Relaxed structures: Pnma ThSe2(100) on P63/mmc MoTe2(0001)

3 cells of ThSe2(100) on 11 of MoTe2(0001), with [001] along [5-4-10]; the film is strained by +4.1% and −4.8% in the plane and +0.7% along its normal. The learned potential PET-MAD placed the film on the substrate, for up to three pairs of terminations. DFT then relaxed up to 6 Å on each side of the interface, with the rest of the substrate held and the rest of the film rigid, and the same atoms of each slab alone.

The interface (44 Mo, 72 Se, 88 Te and 36 Th atoms), relaxed in r2SCAN+rVV10:
240
Lattice="-1.7729 9.2123 0 -12.4104 -3.0708 0 0 0 64" pbc="T T F"
Te -10.642 -2.047 6.574
Te -12.415 1.024 6.574
Te -8.87 1.024 6.574
Te -5.324 1.024 6.574
Te -1.778 1.024 6.574
Te -10.642 4.094 6.574
Te -7.097 4.094 6.574
Te -3.551 4.094 6.574
Te -8.87 7.165 6.574
Te -5.324 7.165 6.574
Te -1.778 7.165 6.574
Mo -12.417 -1.023 8.364
Mo -8.872 -1.023 8.364
Mo -5.326 -1.023 8.364
Mo -10.644 2.048 8.364
Mo -7.099 2.048 8.364
Mo -3.553 2.048 8.364
Mo -12.417 5.119 8.364
Mo -8.872 5.119 8.364
Mo -5.326 5.119 8.364
Mo -1.78 5.119 8.364
Mo -3.553 8.19 8.364
Te -10.643 -2.047 10.158
Te -12.416 1.024 10.158
Te -8.87 1.023 10.158
Te -5.325 1.024 10.158
Te -1.779 1.024 10.158
Te -10.643 4.094 10.158
Te -7.098 4.094 10.158
Te -3.552 4.094 10.158
Te -8.87 7.165 10.158
Te -5.325 7.165 10.158
Te -1.779 7.165 10.158
Te -12.41 -1.024 13.635
Te -8.865 -1.024 13.635
Te -5.319 -1.024 13.635
Te -10.637 2.047 13.635
Te -7.092 2.047 13.635
Te -3.546 2.047 13.635
Te -12.41 5.118 13.635
Te -8.865 5.118 13.635
Te -5.319 5.118 13.635
Te -1.773 5.118 13.635
Te -3.546 8.189 13.635
Mo -10.637 -2.047 15.431
Mo -12.41 1.024 15.431
Mo -8.865 1.024 15.431
Mo -5.319 1.024 15.431
Mo -1.773 1.024 15.431
Mo -10.637 4.094 15.431
Mo -7.092 4.094 15.431
Mo -3.546 4.094 15.431
Mo -8.865 7.165 15.431
Mo -5.319 7.165 15.431
Mo -1.773 7.165 15.431
Te -12.41 -1.024 17.226
Te -8.865 -1.024 17.226
Te -5.319 -1.024 17.226
Te -10.637 2.047 17.226
Te -7.092 2.047 17.226
Te -3.546 2.047 17.226
Te -12.41 5.118 17.226
Te -8.865 5.118 17.226
Te -5.319 5.118 17.226
Te -1.773 5.118 17.226
Te -3.546 8.189 17.226
Te -10.637 -2.047 20.755
Te -12.41 1.024 20.755
Te -8.865 1.024 20.755
Te -5.319 1.024 20.755
Te -1.773 1.024 20.755
Te -10.637 4.094 20.755
Te -7.092 4.094 20.755
Te -3.546 4.094 20.755
Te -8.865 7.165 20.755
Te -5.319 7.165 20.755
Te -1.773 7.165 20.755
Mo -12.41 -1.024 22.55
Mo -8.865 -1.024 22.55
Mo -5.319 -1.024 22.55
Mo -10.637 2.047 22.55
Mo -7.092 2.047 22.55
Mo -3.546 2.047 22.55
Mo -12.41 5.118 22.55
Mo -8.865 5.118 22.55
Mo -5.319 5.118 22.55
Mo -1.773 5.118 22.55
Mo -3.546 8.189 22.55
Te -10.637 -2.047 24.346
Te -12.41 1.024 24.346
Te -8.865 1.024 24.346
Te -5.319 1.024 24.346
Te -1.773 1.024 24.346
Te -10.637 4.094 24.346
Te -7.092 4.094 24.346
Te -3.546 4.094 24.346
Te -8.865 7.165 24.346
Te -5.319 7.165 24.346
Te -1.773 7.165 24.346
Te -12.399 -1.028 27.782
Te -8.841 -1.02 27.808
Te -5.312 -1.028 27.823
Te -10.615 2.038 27.797
Te -7.078 2.046 27.821
Te -3.547 2.041 27.803
Te -12.408 5.113 27.791
Te -8.856 5.116 27.816
Te -5.315 5.115 27.816
Te -1.764 5.109 27.791
Te -3.552 8.178 27.797
Mo -10.628 -2.041 29.576
Mo -12.394 1.014 29.578
Mo -8.852 1.022 29.609
Mo -5.308 1.018 29.614
Mo -1.76 1.021 29.577
Mo -10.645 4.081 29.587
Mo -7.084 4.09 29.612
Mo -3.53 4.088 29.593
Mo -8.86 7.165 29.613
Mo -5.314 7.162 29.612
Mo -1.777 7.157 29.581
Te -12.398 -1.029 31.375
Te -8.867 -1.029 31.403
Te -5.31 -1.028 31.417
Te -10.638 2.039 31.392
Te -7.079 2.048 31.412
Te -3.517 2.042 31.387
Te -12.423 5.127 31.355
Te -8.886 5.103 31.381
Te -5.296 5.105 31.395
Te -1.745 5.107 31.374
Te -3.532 8.201 31.381
Se -7.3 5.204 34.55
Se -3.177 6.258 34.525
Se -11.397 4.118 34.559
Se -12.917 0.704 35.109
Se -8.743 1.638 35.069
Se -4.636 2.764 35.127
Th -13.536 3.866 36.327
Th -5.263 5.93 36.339
Th -9.403 4.923 36.352
Th -10.594 0.174 36.593
Th -6.457 1.194 36.606
Th -2.322 2.217 36.609
Se -11.912 6.571 36.887
Se -7.764 7.595 36.917
Se -3.626 8.62 36.912
Se -11.151 2.719 38.06
Se -7.025 3.743 38.06
Se -2.88 4.769 38.056
Se -12.584 -0.807 38.668
Se -8.454 0.215 38.667
Se -4.311 1.237 38.672
Se -13.663 4.696 39.275
Se -9.535 5.725 39.289
Se -5.392 6.742 39.284
Th -10.234 -2.209 40.137
Th -6.093 -1.186 40.138
Th -1.955 -0.165 40.136
Th -13.201 1.897 40.266
Th -9.064 2.921 40.266
Th -4.928 3.944 40.266
Se -10.709 0.607 41.05
Se -6.572 1.631 41.05
Se -2.436 2.655 41.05
Se -11.411 4.379 41.928
Se -7.274 5.402 41.928
Se -3.137 6.426 41.928
Se -12.353 -2.354 42.353
Se -8.216 -1.33 42.353
Se -4.079 -0.307 42.353
Se -13.056 1.418 43.227
Se -8.919 2.442 43.227
Se -4.783 3.465 43.227
Th -10.566 0.13 44.013
Th -6.429 1.153 44.013
Th -2.292 2.177 44.013
Th -13.519 4.224 44.099
Th -9.382 5.248 44.099
Th -5.245 6.271 44.099
Se -11.872 6.536 44.884
Se -7.736 7.56 44.884
Se -3.599 8.584 44.884
Se -11.171 2.765 45.759
Se -7.034 3.788 45.759
Se -2.897 4.812 45.759
Se -12.592 -0.739 46.184
Se -8.456 0.284 46.184
Se -4.319 1.308 46.184
Se -13.662 4.702 47.061
Se -9.525 5.726 47.061
Se -5.389 6.749 47.061
Th -10.246 -2.199 47.845
Th -6.109 -1.175 47.845
Th -1.972 -0.151 47.845
Th -13.201 1.897 47.93
Th -9.064 2.921 47.93
Th -4.928 3.944 47.93
Se -10.709 0.607 48.714
Se -6.572 1.631 48.714
Se -2.436 2.655 48.714
Se -11.411 4.379 49.591
Se -7.274 5.402 49.591
Se -3.137 6.426 49.591
Se -12.353 -2.354 50.016
Se -8.216 -1.33 50.016
Se -4.079 -0.307 50.016
Se -13.056 1.418 50.89
Se -8.919 2.442 50.89
Se -4.783 3.465 50.89
Th -10.566 0.13 51.676
Th -6.429 1.153 51.676
Th -2.292 2.177 51.676
Th -13.519 4.224 51.762
Th -9.382 5.248 51.762
Th -5.245 6.271 51.762
Se -11.85 6.537 52.657
Se -7.713 7.561 52.657
Se -3.576 8.585 52.657
Se -11.173 2.897 53.249
Se -7.037 3.92 53.249
Se -2.9 4.944 53.249
Se -12.593 -0.674 53.873
Se -8.456 0.349 53.873
Se -4.319 1.373 53.873
Se -13.62 4.708 55.101
Se -9.483 5.732 55.101
Se -5.346 6.755 55.101
Th -13.158 1.882 55.322
Th -9.021 2.906 55.322
Th -4.884 3.929 55.322
Th -10.212 -1.786 55.649
Th -6.075 -0.762 55.649
Th -1.938 0.261 55.649
Se -10.878 1.463 56.883
Se -6.741 2.486 56.883
Se -2.604 3.51 56.883
Se -12.317 -2.044 57.457
Se -8.181 -1.02 57.457
Se -4.044 0.003 57.457

The strained slab of Pnma ThSe2(100) alone (72 Se and 36 Th atoms), relaxed in r2SCAN+rVV10:
108
Lattice="-1.7729 9.2123 0 -12.4104 -3.0708 0 0 0 36" pbc="T T F"
Se -11.469 4.245 6.522
Se -7.331 5.265 6.524
Se -3.197 6.29 6.523
Se -12.929 0.78 7.201
Se -8.793 1.8 7.199
Se -4.653 2.817 7.194
Th -13.567 3.919 8.316
Th -9.43 4.944 8.317
Th -5.294 5.971 8.318
Th -10.611 0.228 8.673
Th -6.474 1.253 8.671
Th -2.338 2.276 8.671
Se -11.925 6.624 8.94
Se -7.789 7.648 8.94
Se -3.651 8.671 8.94
Se -11.18 2.78 10.102
Se -7.043 3.804 10.102
Se -2.908 4.827 10.102
Se -12.605 -0.76 10.729
Se -8.467 0.264 10.729
Se -4.331 1.288 10.728
Se -13.688 4.753 11.302
Se -9.551 5.777 11.302
Se -5.415 6.801 11.303
Th -10.248 -2.159 12.169
Th -6.111 -1.135 12.17
Th -1.974 -0.111 12.169
Th -13.225 1.966 12.305
Th -9.088 2.989 12.305
Th -4.951 4.013 12.305
Se -10.733 0.676 13.089
Se -6.596 1.7 13.089
Se -2.459 2.723 13.089
Se -11.434 4.447 13.966
Se -7.298 5.471 13.966
Se -3.161 6.495 13.966
Se -12.376 -2.285 14.391
Se -8.24 -1.262 14.391
Se -4.103 -0.238 14.391
Se -13.08 1.487 15.265
Se -8.943 2.51 15.265
Se -4.806 3.534 15.265
Th -10.589 0.198 16.051
Th -6.452 1.222 16.051
Th -2.315 2.246 16.051
Th -13.542 4.293 16.137
Th -9.406 5.316 16.137
Th -5.269 6.34 16.137
Se -11.896 6.605 16.922
Se -7.759 7.629 16.922
Se -3.622 8.652 16.922
Se -11.194 2.833 17.797
Se -7.057 3.857 17.797
Se -2.921 4.88 17.797
Se -12.616 -0.671 18.222
Se -8.479 0.353 18.222
Se -4.342 1.377 18.222
Se -13.686 4.771 19.1
Se -9.549 5.794 19.1
Se -5.412 6.818 19.1
Th -10.269 -2.13 19.883
Th -6.133 -1.106 19.883
Th -1.996 -0.083 19.883
Th -13.225 1.966 19.968
Th -9.088 2.989 19.968
Th -4.951 4.013 19.968
Se -10.733 0.676 20.752
Se -6.596 1.7 20.752
Se -2.459 2.723 20.752
Se -11.434 4.447 21.629
Se -7.298 5.471 21.629
Se -3.161 6.495 21.629
Se -12.376 -2.285 22.055
Se -8.24 -1.262 22.055
Se -4.103 -0.238 22.055
Se -13.08 1.487 22.929
Se -8.943 2.51 22.929
Se -4.806 3.534 22.929
Th -10.589 0.198 23.714
Th -6.452 1.222 23.714
Th -2.315 2.246 23.714
Th -13.542 4.293 23.8
Th -9.406 5.316 23.8
Th -5.269 6.34 23.8
Se -11.874 6.606 24.696
Se -7.737 7.63 24.696
Se -3.6 8.653 24.696
Se -11.197 2.965 25.287
Se -7.06 3.989 25.287
Se -2.923 5.013 25.287
Se -12.616 -0.605 25.911
Se -8.479 0.418 25.911
Se -4.343 1.442 25.911
Se -13.643 4.777 27.139
Se -9.506 5.8 27.139
Se -5.37 6.824 27.139
Th -13.181 1.951 27.36
Th -9.045 2.974 27.36
Th -4.908 3.998 27.36
Th -10.235 -1.717 27.687
Th -6.098 -0.694 27.687
Th -1.962 0.33 27.687
Se -10.901 1.532 28.922
Se -6.764 2.555 28.922
Se -2.628 3.579 28.922
Se -12.341 -1.975 29.495
Se -8.204 -0.952 29.495
Se -4.067 0.072 29.495
